Monoclinic ZnCdH2O2F2 from first principles

ZnCdH2O2F2 was derived from CaHOF (Pmn21; itself a constructed crystal) by replacing 50% of the Ca by Cd in an ordered pattern, then replacing Ca by Zn.

Structure relaxed by r2SCAN in our DFT code. Also run on that structure: the hybrid HSE06 (VASP). Relaxed separately: PBEsol (our DFT code).

Computing times, on virtual CPUs of a shared AMD EPYC server
Method | k-points | One run
r2SCAN (our DFT code) | 8×5×6 | 55 s on 1 CPU
PBEsol (our DFT code) | 8×5×6 | 29 s on 1 CPU
r2SCAN+D3(BJ)-ATM (our DFT code) | 8×5×6 | 24 s on 1 CPU
mTASK (VASP) | 8×5×6 | not given
LC-ωPBE (VASP) | 4×3×3 | not given
HSE06 (VASP) | 4×3×3 | not given
HSE06+BSE (VASP) | 8×5×6 | not given
One run is the wall time to compute the 8-atom cell from scratch, at fixed geometry with those k-points, plus any analysis of its bands, orbitals and charges, which differs between methods. The time of a method with +BSE in its name includes its semilocal bands and screening, but not the run whose gap it borrows.

data_ZnCdH2O2F2
_symmetry_space_group_name_H-M 'Pm'
_symmetry_Int_Tables_number 6
_cell_length_a 4.728
_cell_length_b 3.256
_cell_length_c 5.295
_cell_angle_alpha 90
_cell_angle_beta 90.31
_cell_angle_gamma 90
loop_
_atom_site_label
_atom_site_fract_x
_atom_site_fract_y
_atom_site_fract_z
H1 0.92 0 0.2362
H2 0.4417 0.5 0.777
O1 0.753 0 0.1273
O2 0.2897 0.5 0.9009
F1 0.2569 0 0.388
F2 0.7301 0.5 0.5784
Cd1 0.0032 0 0.765
Zn1 0.5109 0.5 0.2272

Property | r2SCAN | HSE06 | PBEsol
Band gap (eV) | 2.84 | 4.12 | 2.11
Formation energy (eV/atom) | −1.734 | n/a | −1.596
Volume per atom (Å³) | 10.19 | n/a | 10.11
Mean static permittivity | 9.2 | n/a | 10.5
Bulk modulus (GPa) | n/a | n/a | 98
Harmonic-mean electron mass (m_e) | 0.387 | n/a | 0.362

In r2SCAN the gap is indirect; the valence edge is mainly O p; the conduction edge is mainly Cd s and Zn s. LC-ωPBE typically makes a semiconductor's gap 4.5 eV too wide. The hybrid LC-ωPBE in the program VASP disagrees on the band gap, giving 9.73 eV. Excitons were added by the Bethe-Salpeter equation (HSE06+BSE, in VASP), on r2SCAN bands moved rigidly to the gap of HSE06. The equation's k-mesh and limited bands can put its refractive index 5% off, or 10% near the absorption edge. HSE06's gap is often 1 to 3 eV too narrow in a wide-gap crystal, and about 1 eV in a thin film, which puts the excitons too low by as much, and an index up to 15% too high. In HSE06+BSE, the mean refractive index at 589 nm is 1.75.

At 0 K, r2SCAN finds no imaginary vibration at the zone centre.